Relaxed point defects in GeO2 (I4/m)

Each is one defect in a periodic cell, named by the atoms that it adds and removes. Nearby atoms may have rearranged, and its site needn't be the most stable one. Unless it was free, the lattice is the bulk crystal's, which may come from another functional.

One interstitial Ag atom (AgGe72O144), relaxed in r2SCAN with the lattice free:
217
Lattice="0 0 8.6188 11.1347 -11.1348 -12.9282 11.1348 11.1349 12.9282" pbc="T T T"
O 9.7 -9.141 -10.055
Ge 9.742 -7.857 -8.611
O 11.609 -7.877 -8.621
O 14.061 -7.846 -8.629
O 9.68 -9.111 -7.187
Ge 12.84 -7.775 -7.181
O 9.66 -6.641 -7.18
Ge 9.747 -7.87 -5.746
O 11.61 -7.87 -5.746
O 14.063 -7.841 -5.746
O 9.68 -9.111 -4.304
Ge 12.84 -7.775 -4.311
O 9.66 -6.641 -4.312
O 6.495 -6.008 -4.308
O 12.791 -5.903 -4.307
Ge 9.656 -4.732 -4.31
Ge 15.909 -4.589 -4.309
Ge 9.741 -7.857 -2.881
O 11.609 -7.877 -2.87
O 14.061 -7.846 -2.862
Ge 6.551 -4.779 -2.873
O 8.436 -4.752 -2.871
O 10.867 -4.721 -2.871
Ge 12.786 -4.665 -2.874
O 14.681 -4.673 -2.873
O 17.138 -4.644 -2.874
Ge 12.839 -7.755 -1.436
O 9.659 -6.656 -1.436
O 6.493 -6.008 -1.436
O 12.789 -5.895 -1.436
Ge 9.655 -4.732 -1.436
Ge 15.911 -4.587 -1.436
O 6.465 -3.55 -1.436
O 12.758 -3.464 -1.436
O 3.299 -2.933 -1.436
O 9.615 -2.819 -1.436
O 15.877 -2.704 -1.436
Ge 6.467 -1.655 -1.436
Ge 12.731 -1.538 -1.436
Ge 19 -1.393 -1.436
Ge 6.551 -4.779 0
O 8.436 -4.752 -0.001
O 10.866 -4.721 -0.001
Ge 12.786 -4.665 0.002
O 14.681 -4.673 0
O 17.138 -4.644 0.001
Ge 3.365 -1.71 -0.001
O 5.237 -1.661 0.003
O 7.674 -1.628 -0.001
Ge 9.601 -1.6 0
O 11.518 -1.567 0
O 13.949 -1.524 0.001
Ge 15.863 -1.484 0
O 17.771 -1.48 -0.002
O 20.241 -1.46 0.005
O 6.496 -6.008 1.436
O 12.791 -5.903 1.434
Ge 9.656 -4.732 1.437
Ge 15.909 -4.589 1.437
O 6.466 -3.551 1.436
O 12.758 -3.466 1.438
O 3.294 -2.931 1.447
O 9.615 -2.819 1.436
O 15.882 -2.704 1.438
Ge 6.475 -1.656 1.435
Ge 12.73 -1.538 1.437
Ge 18.987 -1.398 1.429
O 3.263 -0.479 1.439
O 9.573 -0.388 1.436
O 15.851 -0.273 1.438
O 6.419 0.264 1.438
O 12.697 0.378 1.437
O 19.006 0.469 1.439
Ge 6.553 -4.781 2.873
O 8.436 -4.747 2.873
O 10.868 -4.717 2.873
Ge 12.785 -4.672 2.873
O 14.68 -4.675 2.873
O 17.138 -4.646 2.873
Ge 3.386 -1.709 2.873
O 5.245 -1.659 2.873
O 7.676 -1.628 2.873
Ge 9.602 -1.601 2.873
O 11.517 -1.566 2.873
O 13.949 -1.525 2.873
Ge 15.862 -1.485 2.873
O 17.786 -1.481 2.873
O 20.271 -1.44 2.873
Ag 0.002 -0.003 2.863
O 1.999 1.43 2.873
O 4.484 1.47 2.873
Ge 6.408 1.475 2.873
O 8.321 1.515 2.873
O 10.753 1.557 2.873
Ge 12.668 1.591 2.873
O 14.594 1.619 2.873
O 17.025 1.65 2.873
Ge 18.885 1.7 2.873
O 6.466 -3.551 4.31
O 12.758 -3.466 4.308
O 3.294 -2.931 4.299
O 9.615 -2.819 4.31
O 15.882 -2.704 4.308
Ge 6.475 -1.656 4.311
Ge 12.73 -1.538 4.309
Ge 18.988 -1.398 4.317
O 3.263 -0.479 4.307
O 9.573 -0.388 4.31
O 15.851 -0.273 4.308
O 6.419 0.264 4.308
O 12.697 0.378 4.31
O 19.006 0.469 4.307
Ge 3.282 1.388 4.318
Ge 9.54 1.529 4.309
Ge 15.795 1.646 4.311
O 6.388 2.694 4.308
O 12.655 2.809 4.31
O 18.976 2.922 4.299
O 9.512 3.456 4.308
O 15.804 3.541 4.31
Ge 3.365 -1.71 5.747
O 5.237 -1.66 5.743
O 7.674 -1.628 5.747
Ge 9.601 -1.6 5.746
O 11.518 -1.567 5.746
O 13.949 -1.524 5.745
Ge 15.863 -1.484 5.746
O 17.771 -1.479 5.748
O 20.241 -1.46 5.741
O 2.029 1.45 5.741
O 4.498 1.47 5.748
Ge 6.408 1.474 5.746
O 8.321 1.515 5.745
O 10.752 1.557 5.746
Ge 12.669 1.591 5.746
O 14.596 1.618 5.747
O 17.033 1.651 5.743
Ge 18.905 1.7 5.747
O 5.132 4.635 5.745
O 7.589 4.664 5.746
Ge 9.484 4.655 5.744
O 11.403 4.711 5.747
O 13.834 4.742 5.747
Ge 15.719 4.769 5.746
O 3.269 -0.48 7.182
O 9.573 -0.387 7.182
O 15.847 -0.272 7.182
O 6.422 0.262 7.182
O 12.697 0.378 7.182
O 19 0.471 7.182
Ge 3.269 1.383 7.182
Ge 9.539 1.528 7.182
Ge 15.802 1.645 7.182
O 6.393 2.694 7.182
O 12.655 2.809 7.182
O 18.971 2.924 7.182
O 9.512 3.454 7.182
O 15.805 3.54 7.182
Ge 6.359 4.577 7.182
Ge 12.615 4.722 7.182
O 9.481 5.885 7.182
O 15.777 5.998 7.182
O 2.029 1.45 8.624
O 4.498 1.47 8.617
Ge 6.408 1.474 8.619
O 8.321 1.515 8.62
O 10.752 1.557 8.619
Ge 12.669 1.591 8.619
O 14.596 1.618 8.618
O 17.032 1.651 8.622
Ge 18.905 1.7 8.618
O 5.132 4.635 8.62
O 7.589 4.664 8.619
Ge 9.484 4.655 8.62
O 11.404 4.711 8.617
O 13.834 4.742 8.618
Ge 15.719 4.77 8.619
Ge 3.283 1.388 10.047
Ge 9.54 1.529 10.056
Ge 15.795 1.646 10.054
O 6.388 2.694 10.057
O 12.655 2.809 10.055
O 18.975 2.921 10.066
O 9.512 3.456 10.057
O 15.804 3.541 10.055
Ge 6.361 4.579 10.056
Ge 12.614 4.723 10.056
O 9.479 5.893 10.053
O 15.774 5.998 10.055
O 12.61 6.632 10.057
Ge 9.43 7.765 10.057
O 5.132 4.637 11.492
O 7.59 4.665 11.492
Ge 9.485 4.662 11.492
O 11.402 4.708 11.492
O 13.834 4.737 11.492
Ge 15.717 4.771 11.492
O 8.206 7.831 11.492
O 10.659 7.86 11.492
Ge 12.523 7.86 11.492
Ge 6.361 4.579 12.928
Ge 12.614 4.723 12.928
O 9.479 5.893 12.931
O 15.774 5.998 12.929
O 12.61 6.632 12.926
Ge 9.43 7.765 12.927
O 12.59 9.101 12.934
O 8.209 7.836 14.375
Ge 12.528 7.847 14.357
O 10.661 7.866 14.367
O 12.611 6.646 15.801
Ge 9.43 7.745 15.801
O 12.569 9.131 15.801
O 8.208 7.836 17.227
Ge 12.528 7.848 17.246
O 10.661 7.866 17.235
O 12.59 9.101 18.669
